Relaxed structures: Fm-3m Cs2ZrCl6(110) on Pm-3m BaSnO3(110)

1 cell of Cs2ZrCl6(110) on 3 of BaSnO3(110), with [1-10] along [1-11]; the film is strained by −2.1% and −2.1% in the plane and +1.8% along its normal. The learned potential PET-MAD placed the film on the substrate, for up to three pairs of terminations. DFT then relaxed up to 6 Å on each side of the interface, with the rest of the substrate held and the rest of the film rigid, and the same atoms of each slab alone.

The interface (21 Ba, 30 Cl, 10 Cs, 63 O, 21 Sn and 5 Zr atoms), relaxed in r2SCAN+rVV10:
150
Lattice="4.1233 5.8312 0 -8.2465 5.8312 0 0 0 53.76" pbc="T T F"
O -6.184 4.471 7.077
O -2.061 4.47 7.077
O 2.063 4.471 7.077
Ba -4.122 5.684 8.086
Ba 0.001 5.684 8.086
Ba -4.122 11.515 8.086
O 0.001 2.621 8.229
O -4.122 8.452 8.229
O 0.001 8.452 8.229
Sn -2.06 2.974 8.327
Sn 2.063 2.974 8.327
Sn -2.06 8.805 8.327
O -6.185 7.136 9.525
O -2.061 7.136 9.525
O 2.062 7.136 9.525
O -2.065 4.23 9.898
O 2.058 4.23 9.898
O -2.065 10.061 9.898
O -0.001 0.017 11.157
Ba -0.002 2.889 11.207
Sn -6.185 5.826 11.161
O -4.124 5.848 11.157
Sn -2.062 5.826 11.161
O -0.001 5.848 11.157
Sn 2.061 5.826 11.161
Ba -4.126 8.72 11.207
Ba -0.003 8.72 11.207
O -2.062 1.458 12.63
O -6.185 4.373 12.63
O -2.062 4.373 12.63
O 2.062 4.373 12.63
O -6.185 7.289 12.63
O -2.062 7.289 12.63
Ba 0 0 14.087
O -4.123 2.916 14.087
Sn -2.062 2.916 14.087
O 0 2.916 14.087
Sn 2.062 2.916 14.087
Ba -4.123 5.831 14.087
Ba 0 5.831 14.087
O -4.123 8.747 14.087
Sn -2.062 8.747 14.087
O -2.062 1.458 15.545
O -6.185 4.373 15.545
O -2.062 4.373 15.545
O 2.062 4.373 15.545
O -6.185 7.289 15.545
O -2.062 7.289 15.545
O 0 0 17.003
Ba -4.123 2.916 17.003
Ba 0 2.916 17.003
Sn -6.185 5.831 17.003
O -4.123 5.831 17.003
Sn -2.062 5.831 17.003
O 0 5.831 17.003
Sn 2.062 5.831 17.003
Ba -4.123 8.747 17.003
O -2.062 1.458 18.461
O -6.185 4.373 18.461
O -2.062 4.373 18.461
O 2.062 4.373 18.461
O -6.185 7.289 18.461
O -2.062 7.289 18.461
Ba 0 0 19.919
O -4.123 2.916 19.919
Sn -2.062 2.916 19.919
O 0 2.916 19.919
Sn 2.062 2.916 19.919
Ba -4.123 5.831 19.919
Ba 0 5.831 19.919
O -4.123 8.747 19.919
Sn -2.062 8.747 19.919
O -2.062 1.458 21.376
O -6.185 4.373 21.376
O -2.062 4.373 21.376
O 2.062 4.373 21.376
O -6.185 7.289 21.376
O -2.062 7.289 21.376
Ba 0.012 2.907 22.803
O -4.125 5.813 22.833
Sn -2.058 5.833 22.826
Sn 2.051 5.828 22.827
O 0.002 5.85 22.809
Ba -4.117 8.725 22.828
Ba -0.017 8.733 22.834
O -0.002 0.041 22.852
Sn -6.18 5.832 22.856
O 2.051 4.278 24.124
O -2.02 4.297 24.161
O -2.072 10.196 24.295
O -6.12 7.183 24.43
O -2.069 7.205 24.363
O 1.98 7.167 24.462
O 0.013 2.656 25.627
O -4.103 8.664 25.6
Sn -2.054 2.962 25.685
Sn 2.073 2.957 25.691
O -0.042 8.736 25.65
Sn -2.083 8.767 25.745
Ba -4.038 5.71 25.813
Ba -0.022 5.684 25.813
Ba 4.045 5.747 25.753
O 1.994 4.452 26.924
O -1.991 4.307 27.05
O -2.322 10.249 27.273
Cl -1.948 7.224 27.648
Cl -5.535 7.176 28.073
Cl -0.478 0.621 28.824
Zr -6.632 5.03 29.093
Cs 0.895 3.792 29.525
Cl -4.686 3.678 29.815
Cs -2.812 6.337 30.534
Cl -3.981 9.446 30.48
Cl -6.132 6.394 31.268
Cl -1.59 3.445 32.017
Cl 0.418 6.337 31.962
Cs -4.813 3.558 33.499
Cs -0.447 0.427 33.554
Cl 1.514 3.451 33.652
Zr -0.488 4.855 33.747
Cl -2.526 6.31 33.859
Cl -1.501 3.446 35.47
Cl 0.51 6.278 35.47
Cl -5.671 6.273 35.659
Cl -3.566 9.278 35.662
Cl -0.449 0.447 37.421
Cl -4.672 3.442 37.423
Cs 1.544 3.414 37.422
Zr -6.682 4.863 37.422
Cs -2.539 6.308 37.424
Cl -5.675 6.278 39.184
Cl -3.562 9.277 39.184
Cl -1.505 3.447 39.376
Cl 0.514 6.273 39.373
Cl 1.512 3.434 41.126
Zr -0.496 4.864 41.124
Cl -2.507 6.289 41.125
Cs -0.444 0.454 41.164
Cs -4.667 3.44 41.164
Cl -1.493 3.451 42.901
Cl 0.505 6.272 42.9
Cl -5.694 6.248 43.129
Cl -3.544 9.293 43.133
Cs 1.625 3.361 44.773
Cs -2.61 6.358 44.783
Cl -0.457 0.456 44.89
Cl -4.659 3.426 44.888
Zr -6.681 4.859 44.971
Cl -5.65 6.315 46.626
Cl -3.584 9.233 46.628

The strained slab of Fm-3m Cs2ZrCl6(110) alone (30 Cl, 10 Cs and 5 Zr atoms), relaxed in r2SCAN+rVV10:
45
Lattice="4.1233 5.8312 0 -8.2465 5.8312 0 0 0 32" pbc="T T F"
Cl -5.655 6.309 6.813
Cl -3.597 9.22 6.809
Zr -6.69 4.848 8.457
Cl -0.465 0.447 8.56
Cl -4.668 3.417 8.563
Cs 1.604 3.356 8.664
Cs -2.615 6.341 8.66
Cl -5.701 6.246 10.306
Cl -3.558 9.28 10.304
Cl -1.506 3.437 10.527
Cl 0.495 6.264 10.525
Cs -0.448 0.438 12.261
Cs -4.685 3.432 12.262
Cl 1.508 3.425 12.299
Zr -0.506 4.852 12.304
Cl -2.52 6.278 12.297
Cl -1.511 3.436 14.053
Cl 0.499 6.269 14.053
Cl -5.682 6.264 14.243
Cl -3.577 9.268 14.245
Cl -0.459 0.437 16.005
Cl -4.683 3.432 16.006
Cs 1.533 3.405 16.005
Zr -6.693 4.853 16.006
Cs -2.549 6.299 16.007
Cl -5.686 6.269 17.767
Cl -3.573 9.268 17.767
Cl -1.515 3.437 17.959
Cl 0.503 6.264 17.956
Cs -0.455 0.444 19.747
Cs -4.677 3.43 19.747
Cl 1.502 3.425 19.709
Zr -0.506 4.854 19.707
Cl -2.518 6.279 19.708
Cl -1.503 3.442 21.484
Cl 0.494 6.263 21.483
Cl -5.705 6.238 21.712
Cl -3.555 9.284 21.716
Cs 1.614 3.352 23.357
Cs -2.621 6.348 23.366
Cl -0.468 0.446 23.473
Cl -4.67 3.416 23.471
Zr -6.691 4.849 23.554
Cl -5.661 6.306 25.209
Cl -3.595 9.223 25.212
